Relaxed structures from a DFT study of these cases:
- an inhibitor layer of butanoic acid (bound by nPrCOOH → C4H7O2* + ½ H2) on bare Cu(111)
- a full inhibitor layer of butanoic acid (bound by nPrCOOH → C4H7O2* + ½ H2) on bare Cu(111)

They can include metastable forms and reference structures, such as a clean host or a free molecule. Learned potentials proposed many of the starting structures, and made any amorphous part.

A slab (C32Cu108H56O16), relaxed in r2SCAN+rVV10 with the first 54 atoms held:
212
Lattice="13.0813 0 0 -6.5407 11.3288 0 0 0 25" pbc="T T F"
Cu 2.907 0 6
Cu 7.267 0 6
Cu 11.628 0 6
Cu 0.727 1.259 6
Cu 5.087 1.259 6
Cu 9.448 1.259 6
Cu -1.454 2.518 6
Cu 2.907 2.518 6
Cu 7.267 2.518 6
Cu 0.727 3.776 6
Cu 5.087 3.776 6
Cu 9.448 3.776 6
Cu -1.454 5.035 6
Cu 2.907 5.035 6
Cu 7.267 5.035 6
Cu -3.634 6.294 6
Cu 0.727 6.294 6
Cu 5.087 6.294 6
Cu -1.454 7.553 6
Cu 2.907 7.553 6
Cu 7.267 7.553 6
Cu -3.634 8.811 6
Cu 0.727 8.811 6
Cu 5.087 8.811 6
Cu -5.814 10.07 6
Cu -1.453 10.07 6
Cu 2.907 10.07 6
Cu 1.454 0 8.056
Cu 5.814 0 8.056
Cu 10.174 0 8.056
Cu -0.727 1.259 8.056
Cu 3.634 1.259 8.056
Cu 7.994 1.259 8.056
Cu 1.454 2.518 8.056
Cu 5.814 2.518 8.056
Cu 10.174 2.518 8.056
Cu -0.727 3.776 8.056
Cu 3.634 3.776 8.056
Cu 7.994 3.776 8.056
Cu -2.907 5.035 8.056
Cu 1.454 5.035 8.056
Cu 5.814 5.035 8.056
Cu -0.727 6.294 8.056
Cu 3.634 6.294 8.056
Cu 7.994 6.294 8.056
Cu -2.907 7.553 8.056
Cu 1.454 7.553 8.056
Cu 5.814 7.553 8.056
Cu -5.087 8.811 8.056
Cu -0.727 8.811 8.056
Cu 3.634 8.811 8.056
Cu -2.907 10.07 8.056
Cu 1.454 10.07 8.056
Cu 5.814 10.07 8.056
Cu 2.184 1.245 10.093
Cu 6.521 1.226 10.113
Cu 10.86 1.241 10.09
Cu -0.007 2.502 10.056
Cu 4.344 2.501 10.15
Cu 8.719 2.516 10.09
Cu 2.187 3.759 10.107
Cu 6.513 3.77 10.099
Cu 10.893 3.763 10.065
Cu -0.015 5.041 10.101
Cu 4.341 4.993 10.124
Cu 8.704 5.031 10.129
Cu -2.199 6.287 10.116
Cu 6.55 6.274 10.123
Cu 0.002 7.527 10.104
Cu 4.338 7.521 10.088
Cu -2.208 8.793 10.085
Cu 2.196 8.793 10.112
Cu 6.55 8.79 10.096
Cu -4.381 10.061 10.138
Cu 0.009 10.068 10.113
Cu 4.343 10.058 10.077
Cu -2.182 11.289 10.093
Cu 6.538 11.291 10.089
Cu 2.174 6.292 10.153
Cu 8.705 7.54 10.161
Cu 2.163 11.312 10.153
Cu 7.26 2.484 12.044
Cu 5.078 8.792 12.026
Cu 11.611 0.002 12.077
Cu 0.688 1.243 12.077
Cu 5.091 1.209 12.13
Cu -1.419 2.459 12.063
Cu 0.68 3.733 12.05
Cu 9.462 3.752 12.1
Cu -1.458 4.988 12.107
Cu 5.059 6.258 12.069
Cu -1.45 7.521 12.096
Cu 0.784 8.784 12.071
Cu -1.413 10.003 12.091
Cu -3.645 11.316 12.11
Cu 9.455 1.282 12.165
Cu 2.806 2.501 12.196
Cu 5.072 3.72 12.214
Cu 2.887 5.001 12.15
Cu 7.252 4.987 12.168
Cu -3.649 6.327 12.189
Cu 0.688 6.256 12.202
Cu 2.918 7.541 12.231
Cu 7.192 7.528 12.193
Cu -3.677 8.837 12.161
Cu 2.929 10.064 12.163
Cu 7.199 10.097 12.203
Cu 0.726 11.312 12.257
O 4.071 0.486 13.788
O -2.425 4.224 13.789
O -1.215 8.742 13.798
O 9.183 1.56 14.084
O 7.344 4.526 14.088
O 2.707 4.999 14.071
O 6.943 7.694 14.139
O -3.402 9.008 14.141
O 3.413 10.027 14.085
O 2.646 2.155 14.212
O 5.314 3.578 14.2
O 0.68 5.961 14.172
O -3.392 6.197 14.189
O 3.166 7.801 14.206
O 7.018 9.939 14.173
O 7.371 0.24 14.263
C 3.455 1.289 14.592
C -2.931 5.105 14.58
C -2.247 8.794 14.561
C 8.331 0.898 14.748
C 6.367 4.031 14.723
C 1.71 5.442 14.697
C 7.087 8.806 14.725
C 3.473 8.922 14.697
H -1.132 3.606 15.933
H -0.216 7.457 15.92
C 3.837 1.144 16.033
C 10.136 4.744 16.036
C -2.043 8.55 16.03
H 4.822 1.621 16.083
H 9.476 3.874 16.12
C 3.984 8.946 16.116
H 0.005 9.169 16.11
H 4.025 0.085 16.228
C 8.556 0.904 16.245
C 6.514 4.009 16.228
C 1.754 5.297 16.198
H 7.516 5.895 16.163
H 4.673 8.106 16.217
C 7.384 8.741 16.205
H 3.735 4.511 16.307
H -2.653 7.671 16.267
H 8.28 8.121 16.293
H 4.544 9.872 16.267
H 9.356 0.172 16.411
H 1.273 4.337 16.429
H 3.654 6.239 16.431
H -4.651 10.58 16.398
H 9.002 1.867 16.51
H 7.378 3.378 16.46
H -0.915 5.265 16.451
C -0.604 8.329 16.453
C -1.559 4.391 16.564
H 9.691 5.56 16.607
H -2.505 9.379 16.578
H 5.634 3.554 16.686
H 5.851 6 16.67
H 1.13 6.068 16.654
H 6.592 8.171 16.695
H 6.72 10.721 16.7
H 2.765 2.806 16.831
C 3.163 5.322 16.763
C 6.764 5.408 16.786
H 6.568 1.324 16.916
C -5.494 10.079 16.881
H 0.398 10.956 16.858
H 1.923 1.288 17.001
H 2.354 7.87 17.001
C 7.357 0.6 17.124
C 2.909 1.753 17.065
H 2.157 9.602 17.066
C 2.894 8.803 17.173
C -1.596 3.948 18.018
C -0.505 8.151 17.961
H 10.881 3.044 18.137
C 7.195 5.379 18.244
C 3.161 5.226 18.28
H -1.123 7.313 18.298
H 0.519 7.956 18.285
H -0.592 3.728 18.39
H 8.132 4.827 18.364
C -5.251 9.921 18.375
C 3.489 1.588 18.464
H -0.851 9.046 18.488
C 7.709 0.65 18.604
H 4.432 2.134 18.563
H 2.688 4.3 18.616
H 7.351 6.388 18.633
C 3.496 8.825 18.571
H -4.358 9.318 18.569
H 3.697 0.536 18.681
H -2.026 4.721 18.66
H 4.174 5.249 18.689
H 2.605 6.054 18.727
H 4.222 8.016 18.694
H 4.019 9.768 18.754
H 8.078 1.641 18.884
H 6.449 4.89 18.876
H 6.986 9.417 18.855
H -5.116 10.884 18.869
H 1.95 11.256 18.851
H 6.841 0.43 19.228
H 2.809 1.957 19.234
H 2.734 8.71 19.344
